Relaxed structures: In0.5Ga0.5As/In0.4375Al0.5625As0.875Sb0.125 on InAs0.3125P0.6875(001)

Each layer is strained to the substrate's lattice, and an alloy is one quasirandom cell.

Bulk In0.5Ga0.5As, strained in its (001) plane (16 As, 8 Ga and 8 In atoms), relaxed in r2SCAN+rVV10:
32
Lattice="8.4117 0 0 0 8.4117 0 0 0 11.5669" pbc="T T T"
Ga 4.237 4.238 0.669
Ga 8.376 4.242 0.653
Ga 4.242 8.376 0.686
In 8.377 8.378 0.673
As 2.099 4.207 1.944
As 2.211 0.005 2.057
As 6.307 4.309 2.057
As 6.2 8.307 2.171
In 2.145 2.145 3.563
In 6.273 2.139 3.569
In 2.138 6.273 3.557
Ga 6.269 6.269 3.558
As 8.302 6.308 4.94
As 0.005 2.099 5.061
As 4.313 6.201 5.061
As 4.208 2.211 5.181
Ga 4.244 4.243 6.562
In 8.376 4.244 6.551
In 4.243 8.375 6.565
In 8.371 8.37 6.558
As 2.208 4.313 7.95
As 6.205 4.209 8.063
As 2.1 8.302 8.064
As 6.308 0.004 8.178
In 2.137 2.136 9.447
Ga 2.141 6.27 9.436
Ga 6.271 2.141 9.467
Ga 6.277 6.277 9.453
As 0.004 6.205 10.737
As 8.307 2.207 10.843
As 4.208 6.307 10.845
As 4.309 2.101 10.95

Bulk In0.4375Al0.5625As0.875Sb0.125, strained in its (001) plane (9 Al, 14 As, 7 In and 2 Sb atoms), relaxed in r2SCAN+rVV10:
32
Lattice="8.4117 0 0 0 8.4117 0 0 0 11.7054" pbc="T T T"
In 4.19 0.001 0.641
Al 4.244 4.207 0.728
In 0.033 8.392 0.672
In 8.364 4.222 0.755
As 2.224 4.287 2.143
As 2.131 8.334 2.245
As 6.174 4.187 2.273
Sb 6.299 0.024 2.394
Al 2.246 6.281 3.615
In 2.144 2.137 3.703
Al 6.167 6.177 3.716
Al 6.27 2.244 3.801
As 8.325 2.231 5.149
Sb 0.015 6.194 5.057
As 4.196 6.292 5.187
As 4.296 2.117 5.263
In 8.349 0.064 6.634
Al 4.233 4.211 6.588
Al 4.251 8.404 6.582
Al 8.376 4.135 6.668
As 2.118 4.183 7.853
As 2.216 0.013 7.959
As 6.286 4.201 8.049
As 6.175 0.002 8.158
In 2.141 6.258 9.436
In 2.152 2.147 9.47
Al 6.266 2.134 9.482
Al 6.276 6.275 9.461
As 8.321 6.286 10.83
As 8.327 2.121 10.861
As 4.307 6.181 10.945
As 4.301 2.233 10.967

A superlattice of the two layers (13 Al, 44 As, 12 Ga, 23 In and 4 Sb atoms), relaxed in r2SCAN:
96
Lattice="8.4117 0 0 0 8.4117 0 0 0 34.9151" pbc="T T T"
Ga 4.229 8.383 0.649
In 8.373 0.05 0.713
Ga 4.197 4.232 0.674
Ga 8.409 4.172 0.744
As 2.116 4.186 2.018
As 2.223 0.017 2.066
As 6.284 4.29 2.062
As 6.174 8.319 2.165
Ga 6.261 6.268 3.544
In 2.172 2.125 3.612
In 6.245 2.135 3.588
In 2.136 6.287 3.569
As 8.293 6.31 4.932
As 8.409 2.092 5.057
As 4.315 6.201 5.062
As 4.216 2.203 5.229
In 8.372 4.242 6.541
Ga 4.245 4.251 6.574
In 4.247 8.36 6.579
In 8.363 8.366 6.555
As 2.202 4.316 7.947
As 6.209 4.212 8.062
As 2.094 8.298 8.058
As 6.312 0.001 8.178
In 2.137 2.133 9.435
Ga 2.14 6.272 9.433
Ga 6.281 6.281 9.447
Ga 6.273 2.138 9.458
As 0.002 6.21 10.725
As 8.306 2.203 10.829
As 4.214 6.31 10.833
As 4.312 2.095 10.936
Ga 4.248 4.236 12.211
Ga 8.369 4.244 12.189
Ga 4.245 8.375 12.246
In 8.38 8.375 12.229
As 2.098 4.212 13.449
As 2.209 0 13.613
As 6.314 4.307 13.609
As 6.21 8.304 13.731
In 6.292 2.138 15.122
In 2.127 2.171 15.071
In 2.14 6.246 15.083
Ga 6.274 6.264 15.116
As 8.324 6.278 16.489
As 0.028 2.123 16.618
As 4.299 6.176 16.599
As 4.186 2.241 16.67
In 4.169 8.404 18.007
Al 4.227 4.219 18.109
In 0.059 8.361 18.063
In 8.386 4.247 18.156
As 2.234 4.313 19.547
As 6.172 4.19 19.633
As 2.141 8.317 19.645
Sb 6.294 0.028 19.743
Al 2.255 6.286 21.019
In 2.148 2.138 21.068
Al 6.163 6.182 21.07
Al 6.27 2.246 21.155
Sb 0.005 6.195 22.417
As 8.324 2.234 22.5
As 4.302 2.118 22.62
As 4.211 6.295 22.561
Al 4.238 4.209 23.943
Al 4.257 8.409 23.938
In 8.344 0.067 23.98
Al 8.374 4.134 24.018
As 2.118 4.185 25.196
As 2.216 0.015 25.298
As 6.288 4.2 25.395
As 6.177 0.004 25.506
In 2.152 2.145 26.805
Al 6.268 2.135 26.817
In 2.142 6.263 26.772
Al 6.276 6.276 26.796
As 8.324 2.119 28.187
As 8.318 6.289 28.159
As 4.305 2.231 28.292
As 4.311 6.183 28.277
In 4.199 0.005 29.673
In 0.023 8.394 29.7
Al 4.246 4.203 29.751
In 8.359 4.22 29.776
As 2.222 4.275 31.146
As 6.172 4.185 31.295
As 2.128 8.343 31.254
Sb 6.301 0.028 31.438
Al 2.241 6.277 32.587
In 2.137 2.14 32.721
Al 6.166 6.168 32.736
Al 6.271 2.255 32.834
Sb 0.034 6.196 34.04
As 8.328 2.236 34.176
As 4.168 6.287 34.156
As 4.285 2.124 34.272
